Relaxed structures from a DFT study of Li on Ge's site in GeSi3 (P-4m2)

They can include metastable forms and reference structures, such as a clean host or a free molecule. Learned potentials proposed many of the starting structures, and made any amorphous part.

A periodic cell (Ge11LiSi36, charge -3), relaxed in DD-RSH-CAM:
48
Lattice="-3.8855 -7.7711 -5.4926 3.8855 -7.7711 5.4926 -7.7711 3.8855 5.4926" pbc="T T T"
Si -5.793 -5.791 -2.753
Si -1.992 -9.759 -2.739
Si -1.985 -5.759 -2.726
Si -1.929 -7.759 -1.463
Si -1.923 -11.695 -1.41
Si -5.822 -7.767 -1.443
Si -5.843 -3.884 -1.373
Si -1.888 -3.846 -1.384
Ge -0.021 -11.703 0.049
Ge -3.863 -7.758 -0.034
Ge -0.017 -7.769 -0.01
Li -11.625 -3.873 0.041
Ge -7.82 -3.864 -0.031
Ge -3.859 -3.866 -0.005
Ge 0.024 -3.835 0.056
Si 0.011 -13.648 1.403
Si -3.879 -9.695 1.379
Si 0.002 -9.729 1.363
Si -7.811 -5.813 1.396
Si -3.887 -5.823 1.395
Si 0.006 -5.817 1.369
Si -7.812 -1.942 1.415
Si -3.86 -1.921 1.398
Si -0.003 -1.877 1.392
Si -5.8 -9.746 2.735
Si -1.935 -9.724 2.741
Si 1.905 -9.688 2.747
Si -5.85 -5.84 2.736
Si -1.937 -5.838 2.743
Si -5.828 -1.927 2.727
Si 1.908 -5.885 2.756
Si -1.904 -1.98 2.75
Si -5.9 -11.654 4.082
Si -5.871 -7.793 4.079
Si -1.951 -7.784 4.091
Si 2.064 -7.797 4.103
Si -5.832 -3.883 4.071
Si -1.974 -3.9 4.104
Si -5.833 0.024 4.071
Ge 0.059 -7.788 5.408
Ge -3.914 -7.774 5.486
Ge -3.906 -3.905 5.527
Ge 0.004 -3.901 5.492
Ge -3.878 -0.002 5.485
Si -3.898 -5.854 6.925
Si 0.025 -5.875 6.87
Si -3.897 -1.938 6.916
Si -1.899 -5.792 8.222

A periodic cell (Ge11LiSi36, charge -1), relaxed in DD-RSH-CAM:
48
Lattice="-3.8855 -7.7711 -5.4926 3.8855 -7.7711 5.4926 -7.7711 3.8855 5.4926" pbc="T T T"
Si -1.947 -9.741 -2.696
Si -5.839 -5.8 -2.709
Si -1.935 -5.776 -2.688
Si -1.922 -11.698 -1.393
Si -5.835 -7.767 -1.407
Si -1.916 -7.759 -1.413
Si -5.887 -3.871 -1.362
Si -1.932 -3.841 -1.363
Ge 0.005 -11.75 0.023
Ge -3.869 -7.752 -0.02
Ge 0.007 -7.769 0.011
Ge -7.89 -3.869 -0.009
Ge -3.904 -3.873 0.016
Ge 0.008 -3.787 0.033
Li -11.609 -3.862 0.055
Si 0.006 -9.757 1.376
Si -3.867 -9.697 1.373
Si -7.813 -5.821 1.4
Si -3.89 -5.827 1.409
Si 0.001 -5.793 1.38
Si -7.808 -1.93 1.402
Si -3.873 -1.926 1.406
Si 0.008 -13.609 1.532
Si -0.001 -1.905 1.511
Si -5.818 -9.707 2.683
Si -1.933 -9.731 2.738
Si -5.854 -5.834 2.734
Si -1.933 -5.83 2.743
Si -5.842 -1.931 2.726
Si -1.949 -1.968 2.786
Si -5.889 -11.66 3.957
Si 2.059 -7.791 3.991
Si -5.844 -7.793 4.062
Si -1.897 -7.786 4.072
Si -5.835 -3.884 4.066
Si -1.961 -3.908 4.111
Si -5.849 0.019 4.065
Ge -3.874 -7.79 5.445
Ge 0.116 -7.792 5.428
Ge -3.908 -3.906 5.503
Ge 0.007 -3.896 5.495
Ge -3.902 0.011 5.478
Si -3.895 -5.871 6.87
Si 0.035 -5.864 6.862
Si -3.9 -1.934 6.87
Si -5.837 -5.851 8.202
Si -1.923 -5.842 8.172
Si -5.84 -1.949 8.211

A periodic cell (Ge11LiSi36, net moment 1 μB), relaxed in HSE06:
48
Lattice="-3.8855 -7.7711 -5.4926 3.8855 -7.7711 5.4926 -7.7711 3.8855 5.4926" pbc="T T T"
Si -1.923 -9.723 -2.654
Si -5.861 -5.827 -2.701
Si -1.913 -5.791 -2.679
Si -1.942 -11.716 -1.386
Si -5.849 -7.762 -1.356
Si -1.916 -7.75 -1.366
Si -5.855 -3.867 -1.368
Si -1.968 -3.82 -1.362
Li -11.495 -3.969 -0.055
Ge -0.007 -11.802 0.01
Ge 0.008 -7.762 0.033
Ge -3.875 -7.747 0.003
Ge -7.822 -3.88 0.021
Ge -3.908 -3.864 0.041
Ge -0.016 -3.744 0.007
Si 0.002 -9.78 1.391
Si -3.867 -9.704 1.372
Si -7.808 -5.829 1.421
Si -3.906 -5.824 1.419
Si -0.013 -5.766 1.403
Si -7.79 -1.921 1.403
Si -3.898 -1.903 1.409
Si 0.004 -13.659 1.571
Si -0.009 -1.923 1.614
Si -5.829 -9.674 2.671
Si -1.939 -9.727 2.739
Si 1.922 -9.708 2.719
Si 1.905 -5.851 2.735
Si -1.953 -5.822 2.749
Si -5.845 -1.928 2.75
Si -5.858 -5.828 2.757
Si -1.995 -1.944 2.815
Si -5.712 -11.647 3.899
Si -5.841 -7.79 4.087
Si -1.911 -7.782 4.083
Si 2.07 -7.779 4.052
Si -5.843 -3.881 4.092
Si -1.961 -3.91 4.127
Si -5.851 0.028 4.087
Ge 0.092 -7.783 5.422
Ge -3.873 -7.78 5.455
Ge -3.907 -3.887 5.504
Ge 0 -3.897 5.498
Ge -3.922 0.01 5.51
Si -3.915 -5.854 6.868
Si 0.023 -5.864 6.858
Si -3.928 -1.936 6.888
Si -1.938 -5.857 8.163

A periodic cell (Ge11LiSi36, net moment 1 μB), relaxed in DD-RSH-CAM:
48
Lattice="-3.8855 -7.7711 -5.4926 3.8855 -7.7711 5.4926 -7.7711 3.8855 5.4926" pbc="T T T"
Si -1.924 -9.723 -2.655
Si -5.862 -5.824 -2.699
Si -1.915 -5.79 -2.681
Si -1.936 -11.713 -1.386
Si -5.85 -7.761 -1.359
Si -1.913 -7.748 -1.372
Si -5.864 -3.867 -1.368
Si -1.968 -3.823 -1.362
Ge 0 -11.805 0.013
Ge 0.012 -7.763 0.032
Ge -3.873 -7.747 0
Li -11.502 -3.969 -0.031
Ge -7.843 -3.878 0.013
Ge -3.912 -3.863 0.041
Ge -0.013 -3.743 0.008
Si 0.005 -9.78 1.396
Si -3.867 -9.703 1.376
Si -7.811 -5.825 1.422
Si -3.906 -5.825 1.422
Si -0.011 -5.767 1.408
Si -7.793 -1.922 1.404
Si -3.896 -1.903 1.414
Si 0 -13.664 1.572
Si -0.012 -1.923 1.617
Si -5.826 -9.677 2.67
Si -1.938 -9.728 2.739
Si -1.951 -5.821 2.749
Si 1.912 -5.847 2.734
Si -5.848 -1.927 2.747
Si -5.86 -5.828 2.754
Si -1.996 -1.947 2.818
Si -5.757 -11.646 3.906
Si 2.084 -7.78 4.045
Si -5.84 -7.79 4.08
Si -1.901 -7.783 4.078
Si -5.842 -3.881 4.086
Si -1.959 -3.912 4.127
Si -5.851 0.031 4.079
Ge 0.106 -7.784 5.422
Ge -3.868 -7.782 5.45
Ge -3.909 -3.888 5.506
Ge 0.004 -3.897 5.499
Ge -3.923 0.012 5.508
Si -3.911 -5.858 6.87
Si 0.025 -5.864 6.862
Si -3.923 -1.933 6.889
Si -1.935 -5.852 8.162
Si -5.843 -5.827 8.211
